Relaxed surfaces of SnHgAg2Te4 (P-42m)

Miller indices refer to the conventional cell with roughly a = 6.4 Å, c = 19.4 Å. A slab's termination, or an adsorbate's site, needn't be the most stable one. Unless it was free, the lattice is the bulk crystal's, which may come from another functional.

A (223) slab (30 Ag, 15 Hg, 15 Sn and 60 Te atoms), relaxed in r2SCAN+rVV10 with the first 48 atoms held:
120
Lattice="9.1052 0 0 4.5526 40.9539 0 0 0 24.6916" pbc="T T F"
Te 2.311 7.647 10.498
Te 6.795 7.647 10.498
Te 6.855 21.191 10.46
Te 11.356 21.191 10.46
Te 6.847 34.834 10.458
Te 11.363 34.834 10.458
Ag 4.553 9.183 11.042
Sn 4.553 22.628 10.969
Ag 9.105 22.661 10.981
Hg 4.553 36.399 11.011
Sn 9.105 36.399 11.011
Sn 9.105 9.216 11.054
Te 4.553 3.732 11.492
Te 4.553 17.493 11.548
Te 4.553 31.14 11.538
Te 9.105 3.709 11.557
Te 9.105 17.481 11.582
Te 9.105 31.122 11.587
Hg 2.276 5.304 12.084
Hg 6.829 5.304 12.084
Ag 2.276 18.953 12.084
Ag 6.829 18.953 12.084
Ag 6.829 32.609 12.085
Ag 11.381 32.609 12.085
Te 2.258 13.598 12.604
Te 6.847 13.598 12.604
Te 6.863 27.365 12.644
Te 11.347 27.365 12.644
Te 6.803 40.908 12.606
Te 11.407 40.908 12.606
Sn 4.553 1.392 13.115
Ag 9.105 1.425 13.127
Hg 4.553 15.163 13.157
Sn 9.105 15.163 13.157
Sn 4.553 28.934 13.2
Ag 9.105 28.901 13.188
Te 9.105 23.45 13.638
Te 4.553 9.903 13.684
Te 9.105 9.886 13.733
Te 4.553 23.427 13.702
Te 4.553 37.199 13.728
Te 9.105 37.211 13.694
Ag 2.276 11.373 14.231
Ag 6.829 11.373 14.231
Hg 6.829 25.022 14.23
Hg 11.381 25.022 14.23
Ag 6.829 38.671 14.23
Ag 11.381 38.671 14.23
Te 4.553 5.058 7.044
Te 4.553 18.416 7.088
Te 9.105 32.085 7.114
Te 9.105 4.861 7.187
Te 9.105 18.932 7.364
Te 4.553 32.522 7.429
Te 2.317 1.291 8.293
Te 6.788 1.291 8.293
Hg 2.317 5.972 8.264
Hg 6.788 5.972 8.264
Te 2.277 14.924 8.267
Te 6.828 14.924 8.267
Ag 2.457 19.579 8.312
Ag 6.649 19.579 8.312
Te 6.779 28.678 8.308
Te 11.431 28.678 8.308
Ag 6.984 33.211 8.311
Ag 11.227 33.211 8.311
Ag 4.553 2.877 8.78
Hg 9.105 16.577 8.795
Sn 9.105 2.61 8.897
Ag 4.553 30.26 8.899
Sn 4.553 16.378 8.953
Sn 9.105 30.051 8.989
Te 9.105 11.235 9.225
Te 9.105 24.795 9.28
Te 4.553 24.852 9.305
Te 9.105 38.528 9.277
Te 4.553 38.699 9.494
Te 4.553 11.466 9.643
Hg 6.926 26.352 9.876
Hg 11.284 26.352 9.876
Ag 2.194 12.748 9.969
Ag 6.911 12.748 9.969
Ag 6.888 40.017 9.969
Ag 11.323 40.017 9.969
Ag 9.105 7.355 14.638
Te 6.978 19.744 14.745
Te 11.232 19.744 14.745
Ag 4.553 20.882 14.698
Te 6.618 33.477 14.745
Te 11.592 33.477 14.745
Hg 9.105 34.591 14.694
Te 2.377 6.113 14.828
Te 6.728 6.113 14.828
Ag 6.72 30.948 15.588
Ag 11.491 30.948 15.588
Hg 2.237 3.515 15.7
Hg 6.868 3.515 15.7
Ag 2.24 17.228 15.669
Ag 6.865 17.228 15.669
Sn 4.553 7.938 15.752
Sn 9.105 21.394 15.76
Te 4.553 1.908 15.939
Te 9.105 1.906 15.874
Te 9.105 15.701 15.914
Te 4.553 15.836 15.887
Te 4.553 29.391 15.942
Sn 4.553 35.284 15.87
Te 9.105 29.714 15.977
Ag 4.553 26.761 16.631
Sn 9.105 27.088 16.615
Ag 9.105 40.097 16.595
Hg 9.105 12.932 16.767
Te 2.478 11.774 16.96
Te 6.627 11.774 16.96
Te 6.684 38.935 16.964
Te 11.527 38.935 16.964
Te 6.931 25.52 17.098
Te 11.279 25.52 17.098
Sn 4.553 13.627 17.756
Sn 4.553 40.557 17.843

A (223) slab (30 Ag, 15 Hg, 15 Sn and 60 Te atoms), relaxed in r2SCAN+rVV10 with the first 48 atoms held:
120
Lattice="9.1052 0 0 4.5526 40.9539 0 0 0 24.6113" pbc="T T F"
Te 4.553 3.732 10.38
Te 9.105 3.709 10.445
Te 4.553 17.493 10.436
Te 4.553 31.14 10.426
Te 9.105 17.481 10.47
Te 9.105 31.122 10.475
Hg 2.276 5.304 10.973
Hg 6.829 5.304 10.973
Ag 2.276 18.953 10.972
Ag 6.829 18.953 10.972
Ag 6.829 32.609 10.973
Ag 11.381 32.609 10.973
Te 2.258 13.598 11.492
Te 6.847 13.598 11.492
Te 6.863 27.365 11.533
Te 11.347 27.365 11.533
Te 6.803 40.908 11.495
Te 11.407 40.908 11.495
Sn 4.553 1.392 12.003
Ag 9.105 1.425 12.015
Hg 4.553 15.163 12.046
Sn 9.105 15.163 12.046
Sn 4.553 28.934 12.088
Ag 9.105 28.901 12.076
Te 9.105 23.45 12.526
Te 4.553 9.903 12.572
Te 9.105 9.886 12.621
Te 4.553 23.427 12.591
Te 4.553 37.199 12.616
Te 9.105 37.211 12.582
Ag 2.276 11.373 13.119
Ag 6.829 11.373 13.119
Hg 6.829 25.022 13.119
Hg 11.381 25.022 13.119
Ag 6.829 38.671 13.118
Ag 11.381 38.671 13.118
Te 2.302 19.672 13.641
Te 6.803 19.672 13.641
Te 6.811 33.316 13.638
Te 11.4 33.316 13.638
Te 2.242 6.128 13.679
Te 6.863 6.128 13.679
Sn 9.105 21.11 14.149
Sn 4.553 7.698 14.234
Ag 9.105 7.665 14.222
Ag 4.553 21.143 14.161
Sn 4.553 34.881 14.192
Hg 9.105 34.881 14.192
Te 2.26 1.297 6.992
Te 6.845 1.297 6.992
Te 2.412 14.758 7.236
Te 6.694 14.758 7.236
Te 6.86 28.522 7.161
Te 11.351 28.522 7.161
Sn 4.553 16.483 7.81
Te 9.105 11.107 8.138
Te 9.105 38.46 8.114
Sn 9.105 2.024 8.236
Hg 9.105 15.726 8.245
Te 4.553 24.745 8.162
Ag 4.553 1.917 8.313
Te 9.105 24.67 8.266
Ag 4.553 29.418 8.323
Sn 9.105 29.461 8.348
Te 4.553 38.816 8.623
Te 4.553 11.239 8.663
Ag 7.01 40.078 8.844
Ag 11.2 40.078 8.844
Ag 2.207 12.523 8.929
Ag 6.898 12.523 8.929
Hg 6.883 26.126 8.935
Hg 11.327 26.126 8.935
Te 2.237 7.504 9.222
Te 6.869 7.504 9.222
Te 6.807 21.097 9.208
Te 11.404 21.097 9.208
Te 6.883 34.793 9.239
Te 11.328 34.793 9.239
Hg 4.553 36.33 9.823
Sn 4.553 22.524 9.879
Ag 9.105 22.462 9.912
Sn 9.105 36.35 9.913
Ag 4.553 8.836 9.997
Sn 9.105 9.029 9.98
Hg 2.207 3.579 14.665
Hg 6.898 3.579 14.665
Ag 2.279 17.213 14.688
Ag 6.826 17.213 14.688
Ag 6.886 30.865 14.714
Ag 11.324 30.865 14.714
Te 9.105 1.954 14.793
Te 4.553 2.093 14.842
Te 4.553 15.786 14.806
Te 9.105 15.787 14.805
Te 9.105 29.365 14.829
Te 4.553 29.503 14.813
Hg 9.105 13.091 15.707
Ag 4.553 26.95 15.67
Te 2.466 11.921 15.844
Te 6.64 11.921 15.844
Te 6.681 39.37 15.818
Te 11.529 39.37 15.818
Ag 9.105 40.482 15.8
Te 6.923 25.709 15.878
Te 11.288 25.709 15.878
Ag 2.117 9.29 16.547
Ag 6.989 9.29 16.547
Ag 6.709 36.792 16.609
Ag 11.501 36.792 16.609
Hg 6.673 23.083 16.666
Hg 11.537 23.083 16.666
Sn 4.553 13.714 16.837
Te 4.553 7.991 16.926
Te 9.105 21.611 16.889
Sn 9.105 27.391 16.9
Te 4.553 35.195 16.922
Te 9.105 35.609 16.883
Te 9.105 7.731 16.986
Te 4.553 21.461 17.013
Sn 4.553 40.855 17.031

A (215) slab (30 Ag, 15 Hg, 15 Sn and 60 Te atoms), relaxed in r2SCAN+rVV10 with the first 44 atoms held:
120
Lattice="14.3965 0 0 0 24.0818 0 0 0 26.6602" pbc="T T F"
Ag 12.957 6.104 11.403
Te 2.165 11.999 11.475
Ag 12.957 18.069 11.459
Te 2.192 24.041 11.509
Te 3.61 4.347 11.774
Ag 0 10.332 11.841
Te 3.616 16.395 11.816
Sn 0 22.27 11.918
Hg 1.44 2.59 12.227
Te 5.063 8.65 12.208
Hg 1.44 14.631 12.227
Te 5.031 20.631 12.272
Sn 2.879 6.992 12.536
Te 6.446 0.807 12.645
Ag 2.879 18.93 12.613
Te 6.473 12.88 12.656
Te 7.907 5.247 12.98
Ag 4.319 11.193 12.995
Te 7.901 17.249 12.961
Ag 4.319 23.159 13.051
Te 9.333 9.501 13.349
Hg 5.759 3.451 13.381
Sn 5.759 15.492 13.381
Te 9.366 21.463 13.387
Ag 7.198 7.825 13.711
Te 10.83 1.681 13.817
Te 10.803 13.72 13.783
Ag 7.198 19.79 13.767
Te 12.248 6.069 14.082
Ag 8.638 12.054 14.149
Te 12.254 18.117 14.124
Sn 8.638 23.991 14.226
Hg 10.078 4.311 14.535
Te 13.701 10.371 14.516
Hg 10.078 16.352 14.535
Te 13.669 22.353 14.581
Sn 11.517 8.714 14.844
Ag 11.517 20.651 14.921
Te 0.687 2.528 14.953
Te 0.714 14.602 14.964
Te 2.149 6.968 15.288
Ag 12.957 12.914 15.303
Te 2.142 18.971 15.269
Ag 12.957 0.798 15.359
Te 0.517 12.342 7.686
Te 3.803 9.312 7.879
Te 3.958 21.335 7.917
Te 2.273 16.94 7.992
Te 5.051 1.988 8.345
Te 1.485 4.668 8.275
Te 5.088 13.603 8.262
Te 6.572 5.856 8.599
Ag 0.774 14.816 8.584
Te 6.646 18.012 8.658
Sn 2.991 11.82 8.8
Ag 2.504 7.146 8.919
Ag 2.332 19.436 8.931
Hg 3.679 23.836 9.048
Ag 4.156 4.571 9.054
Te 8.051 22.321 9.076
Ag 4.619 16.2 9.193
Te 9.443 2.575 9.327
Te 7.954 9.979 9.409
Te 9.393 14.469 9.397
Ag 5.769 8.315 9.539
Te 10.836 6.754 9.741
Sn 5.99 20.526 9.659
Hg 7.156 0.834 9.777
Hg 7.231 12.597 9.837
Te 12.32 11.129 10.129
Te 12.417 23.062 10.097
Te 14.131 3.767 10.224
Sn 8.669 5.128 10.249
Ag 8.631 16.964 10.273
Te 10.57 18.877 10.412
Ag 10.268 9.298 10.725
Te 13.574 15.499 10.677
Ag 10.146 21.55 10.715
Te 0.735 7.81 11.015
Sn 11.447 13.605 11.045
Hg 11.095 1.184 11.058
Te 0.691 19.713 11.056
Ag 1.726 21.667 15.443
Sn 0.032 17.196 15.611
Te 3.724 10.949 15.659
Hg 14.34 5.098 15.759
Te 3.696 23.428 15.785
Te 4.965 3.312 16.143
Hg 4.617 6.02 16.2
Ag 1.355 9.561 16.217
Te 4.979 15.243 16.153
Hg 4.548 17.957 16.23
Ag 2.834 13.441 16.28
Te 6.572 7.946 16.444
Te 6.603 19.745 16.49
Ag 6.022 22.383 16.647
Te 7.81 11.995 16.808
Ag 7.417 2.583 16.929
Sn 2.585 1.697 17.022
Ag 7.523 14.691 16.951
Te 8.179 24.05 16.975
Te 9.645 4.086 17.329
Hg 8.865 6.692 17.287
Te 9.584 16.374 17.321
Ag 10.315 11.299 17.404
Ag 10.866 23.872 17.386
Te 10.955 8.616 17.624
Te 10.533 20.907 17.592
Sn 5.599 10.457 17.781
Ag 12.103 15.398 17.86
Sn 0.834 12.069 17.951
Hg 12.402 19.12 18.058
Te 13.088 0.999 18.191
Te 12.478 12.734 18.152
Te 14.159 17.155 18.413
Te 14.142 5.049 18.546
Hg 13.5 7.724 18.45
Sn 8.543 18.858 18.458
Te 1.149 9.454 19.012
Sn 11.877 3.329 19.255

A (221) slab (30 Ag, 15 Hg, 15 Sn and 60 Te atoms), relaxed in r2SCAN+rVV10 with the first 44 atoms held:
120
Lattice="9.1052 0 0 4.5526 38.877 0 0 0 25.5267" pbc="T T F"
Ag 9.105 12.339 10.802
Sn 4.553 12.374 10.806
Te 4.553 33.33 10.959
Te 9.105 33.324 11.01
Ag 6.829 34.884 11.168
Ag 11.381 34.884 11.168
Te 2.294 16.99 11.35
Te 6.811 16.99 11.35
Sn 4.553 18.639 11.545
Hg 9.105 18.639 11.545
Te 4.553 0.851 11.721
Te 9.105 0.847 11.757
Ag 2.276 2.393 11.921
Ag 6.829 2.393 11.921
Te 6.855 23.389 12.105
Te 11.356 23.389 12.105
Sn 4.553 24.903 12.284
Ag 9.105 24.938 12.288
Te 9.105 7.122 12.444
Te 4.553 7.114 12.512
Hg 2.276 8.786 12.675
Hg 6.829 8.786 12.675
Te 6.863 29.893 12.872
Te 11.347 29.893 12.872
Sn 4.553 31.546 13.067
Ag 9.105 31.511 13.063
Te 9.105 13.625 13.22
Te 4.553 13.619 13.271
Ag 2.276 15.179 13.429
Ag 6.829 15.179 13.429
Te 6.811 36.162 13.611
Te 11.4 36.162 13.611
Sn 4.553 37.811 13.805
Hg 9.105 37.811 13.805
Te 4.553 20.023 13.982
Te 9.105 20.019 14.018
Ag 6.829 21.565 14.182
Ag 11.381 21.565 14.182
Te 2.302 3.684 14.366
Te 6.803 3.684 14.366
Ag 4.553 5.233 14.548
Sn 9.105 5.198 14.544
Te 9.105 26.294 14.705
Te 4.553 26.286 14.773
Te 4.553 0.963 7.209
Te 9.105 1.477 7.403
Te 9.105 7.726 7.488
Te 6.882 23.754 7.521
Te 11.329 23.754 7.521
Te 4.553 7.479 7.837
Te 6.89 30.338 8.078
Te 11.321 30.338 8.078
Ag 2.457 2.299 8.237
Ag 6.648 2.299 8.237
Te 4.553 13.784 8.478
Ag 4.553 24.749 8.481
Sn 9.105 32.072 8.508
Hg 2.207 8.793 8.643
Hg 6.898 8.793 8.643
Sn 9.105 24.862 8.551
Te 9.105 14.088 8.707
Ag 4.553 31.398 9.032
Te 6.843 36.56 8.993
Te 11.367 36.56 8.993
Hg 4.553 38.271 9.216
Te 4.553 20.297 9.349
Sn 9.105 38.139 9.386
Ag 2.375 15.067 9.454
Ag 6.73 15.067 9.454
Te 9.105 20.522 9.537
Ag 9.105 6.15 9.738
Ag 6.749 21.924 9.729
Ag 11.462 21.924 9.729
Te 2.153 4.359 9.942
Te 6.952 4.359 9.942
Sn 4.553 5.725 10.036
Te 4.553 26.839 10.237
Hg 6.736 28.692 10.276
Hg 11.474 28.692 10.276
Te 9.105 26.952 10.358
Te 2.229 10.722 10.627
Te 6.876 10.722 10.627
Te 2.429 10.301 15.081
Te 6.676 10.301 15.081
Hg 6.753 28.076 15.101
Hg 11.458 28.076 15.101
Sn 9.105 11.775 15.282
Te 9.105 32.931 15.337
Hg 4.553 17.638 15.471
Te 4.553 32.809 15.528
Ag 4.553 12.191 15.652
Ag 6.831 34.411 15.748
Ag 11.379 34.411 15.748
Ag 2.204 1.46 15.872
Ag 6.901 1.46 15.872
Te 2.091 16.511 15.874
Te 7.014 16.511 15.874
Sn 9.105 23.894 16.049
Ag 4.553 23.88 16.056
Te 4.553 0.199 16.33
Hg 2.413 7.897 16.448
Hg 6.692 7.897 16.448
Te 4.553 38.866 16.402
Sn 9.105 18.51 16.451
Te 6.85 22.638 16.824
Te 11.361 22.638 16.824
Ag 4.553 30.467 16.941
Te 9.105 6.527 17.003
Te 4.553 6.399 17.145
Ag 2.286 14.105 17.14
Ag 6.82 14.105 17.14
Sn 9.105 31.146 17.526
Te 6.939 29.292 17.564
Te 11.272 29.292 17.564
Te 9.105 12.754 17.818
Hg 4.553 36.353 17.893
Te 4.553 13.118 18.156
Te 7.041 35.316 18.331
Te 11.169 35.316 18.331
Sn 9.105 37.331 18.648

A (216) slab (30 Ag, 15 Hg, 15 Sn and 60 Te atoms), relaxed in r2SCAN+rVV10 with the first 48 atoms held:
120
Lattice="14.3965 0 0 -5.7586 25.9061 0 0 0 24.7111" pbc="T T F"
Te 13.701 2.682 10.431
Te 2.142 11.314 10.415
Te 6.489 24.263 10.382
Te 0.714 6.935 10.5
Te 3.607 15.549 10.464
Te 5.071 19.869 10.509
Sn 11.517 1.06 10.905
Ag 12.957 5.285 10.988
Sn 0 9.601 10.99
Ag 1.44 13.916 10.991
Hg 4.319 22.554 10.99
Sn 2.879 18.141 11.074
Te 3.575 3.631 11.491
Te 5.045 7.872 11.547
Te 6.496 12.281 11.496
Te -3.61 25.267 11.503
Te 7.91 16.541 11.573
Te 9.325 20.815 11.565
Ag 1.44 1.994 12.001
Ag 2.879 6.245 12.061
Hg 4.319 10.561 12.062
Ag 5.759 14.877 12.064
Ag 7.198 19.128 12.124
Hg 8.638 23.514 12.062
Te 6.489 0.277 12.527
Te 7.943 4.602 12.576
Te 9.352 8.855 12.646
Te 10.78 13.234 12.56
Te -2.151 17.469 12.609
Te -0.687 21.789 12.654
Sn 5.759 2.98 13.051
Ag 7.198 7.205 13.134
Sn 8.638 11.521 13.135
Ag 10.078 15.837 13.137
Hg -1.44 24.474 13.135
Sn -2.879 20.061 13.22
Te 10.787 1.281 13.649
Te 12.213 5.551 13.637
Te 0.737 14.201 13.642
Te -0.714 9.792 13.693
Te 2.151 18.461 13.719
Te 3.567 22.735 13.711
Ag 10.078 3.914 14.147
Ag 11.517 8.165 14.207
Hg -1.44 12.481 14.208
Ag 0 16.797 14.21
Hg 2.879 25.434 14.208
Ag 1.44 21.048 14.269
Te -4.545 25.57 7.079
Te 6.935 16.83 7.207
Te 8.117 21.417 7.161
Te 2.566 3.896 7.298
Te 4.071 8.425 7.281
Te 5.666 12.637 7.259
Te 6.722 5.026 8.2
Te 9.693 13.723 8.167
Hg 6.64 19.393 8.201
Te -1.881 22.264 8.242
Ag 8.098 23.891 8.244
Te 5.294 0.661 8.257
Hg 2.436 6.411 8.291
Te 8.18 9.369 8.251
Te -3.336 17.958 8.27
Ag 0.926 2.028 8.379
Ag 4.013 10.913 8.457
Ag 5.376 14.999 8.506
Hg -4.141 20.636 8.776
Ag 4.685 3.291 8.931
Sn 6.14 7.627 8.944
Sn -2.565 24.893 8.851
Ag 7.696 12.021 8.976
Sn 8.976 16.275 9.017
Te 9.503 1.635 9.16
Te -2.006 10.228 9.21
Te 2.325 23.328 9.238
Te 0.904 18.866 9.276
Te 10.8 5.769 9.404
Ag 8.665 4.153 9.936
Hg 10.3 8.408 9.882
Ag 11.536 12.742 9.923
Te -0.917 14.653 9.916
Ag 1.655 25.897 9.903
Ag -1.264 17.33 9.956
Hg 0.33 21.57 9.958
Ag 4.895 6.099 14.301
Hg 13.306 0.465 14.64
Ag 1.738 9.095 14.594
Te 0.755 2.492 14.697
Te 5.066 15.156 14.744
Ag 4.597 17.806 14.658
Te 2.19 6.465 14.823
Te 3.709 10.917 14.807
Te 6.455 19.721 14.783
Te 7.866 23.67 14.811
Ag 6.151 9.987 15.52
Hg 7.629 14.459 15.514
Hg 3.18 1.52 15.646
Sn 2.788 13.53 15.634
Ag 8.915 19.141 15.599
Ag -4.038 23.077 15.63
Sn -0.204 5.152 15.697
Te 5.162 3.545 15.782
Te 8.202 11.771 15.908
Te 9.529 16.47 15.924
Te -3.183 20.525 15.949
Sn 5.446 22.195 15.865
Te -1.94 24.788 15.922
Te 6.784 7.421 16.022
Sn -2.131 15.794 16.006
Sn 9.535 7.034 16.052
Ag 10.852 11.262 16.419
Ag -0.458 20.036 16.395
Hg 7.737 2.684 16.529
Te 9.898 4.409 16.937
Te -1.703 13.213 16.95
Te 8.364 0.021 16.962
Te -0.183 17.379 17.032
Te 1.474 21.839 16.994
Te 11.46 8.68 17.076
Sn 0.321 24.274 17.838
